Relaxed surfaces of Zr9C6In4 (R-3m)

Miller indices refer to the conventional cell with roughly a = 3.4 Å, c = 98.2 Å. A slab's termination, or an adsorbate's site, needn't be the most stable one. Unless it was free, the lattice is the bulk crystal's, which may come from another functional.

A (0001) slab (6 C, 4 In and 9 Zr atoms), relaxed in r2SCAN:
19
Lattice="3.3693 0 0 -1.6847 2.9179 0 0 0 45.3892" pbc="T T F"
In 0 0 7.445
Zr 1.685 0.973 9.941
C 0 1.945 11.109
Zr 0 0 12.509
C 1.685 0.973 13.931
Zr 0 1.945 15.08
In 0 0 17.604
Zr 0 1.945 20.126
C 1.685 0.973 21.28
Zr 0 0 22.695
C 0 1.945 24.109
Zr 1.685 0.973 25.263
In 0 0 27.785
Zr 1.685 0.973 30.31
C 0 1.945 31.459
Zr 0 0 32.88
C 1.685 0.973 34.28
Zr 0 1.945 35.448
In 0 0 37.944

A (0001) slab with CO added as an adsorbate (25 C, 16 In, 1 O and 36 Zr atoms), relaxed in r2SCAN with the first 40 atoms held:
78
Lattice="6.7387 0 0 -3.3693 5.8359 0 0 0 45.3892" pbc="T T F"
In 0 0 6.195
In 3.369 0 6.195
In -1.685 2.918 6.195
In 1.685 2.918 6.195
Zr 1.685 0.973 8.691
Zr 5.054 0.973 8.691
Zr 0 3.891 8.691
Zr 3.369 3.891 8.691
C 0 1.945 9.859
C 3.369 1.945 9.859
C -1.685 4.863 9.859
C 1.685 4.863 9.859
Zr 0 0 11.259
Zr 3.369 0 11.259
Zr -1.685 2.918 11.259
Zr 1.685 2.918 11.259
C 1.685 0.973 12.681
C 5.054 0.973 12.681
C 0 3.891 12.681
C 3.369 3.891 12.681
Zr 0 1.945 13.83
Zr 3.369 1.945 13.83
Zr -1.685 4.863 13.83
Zr 1.685 4.863 13.83
In 0 0 16.354
In 3.369 0 16.354
In -1.685 2.918 16.354
In 1.685 2.918 16.354
Zr 0 1.945 18.876
Zr 3.369 1.945 18.876
Zr -1.685 4.863 18.876
Zr 1.685 4.863 18.876
C 1.685 0.973 20.03
C 5.054 0.973 20.03
C 0 3.891 20.03
C 3.369 3.891 20.03
Zr 0 0 21.445
Zr 3.369 0 21.445
Zr -1.685 2.918 21.445
Zr 1.685 2.918 21.445
C 0 1.945 22.86
C 3.369 1.945 22.86
C -1.685 4.863 22.86
C 1.684 4.863 22.86
Zr 1.684 0.973 24.015
Zr 5.054 0.973 24.015
Zr 0 3.891 24.014
Zr 3.369 3.891 24.015
In 0 0 26.535
In -1.683 2.919 26.534
In 1.682 2.919 26.534
In 0 5.833 26.534
Zr 1.685 0.972 29.055
Zr 5.054 0.972 29.055
Zr 0 3.89 29.055
Zr 3.37 3.89 29.055
C 0 1.944 30.207
C 3.37 1.944 30.205
C -1.684 4.862 30.207
C 1.685 4.862 30.207
Zr 3.369 0.001 31.629
Zr 1.686 2.916 31.629
Zr 5.053 2.916 31.629
Zr -3.369 5.835 31.627
C 1.689 0.974 33.029
C 5.051 0.973 33.031
C -0.001 3.889 33.029
C 3.369 3.886 33.031
Zr 0.001 1.946 34.196
Zr 3.371 1.945 34.202
Zr -1.684 4.863 34.197
Zr 1.68 4.859 34.196
In 3.334 5.829 36.601
In 1.653 2.927 36.696
In -1.614 2.962 36.696
In -0.011 5.793 36.696
C 0.031 0.002 38.91
O 0.048 0.011 40.043
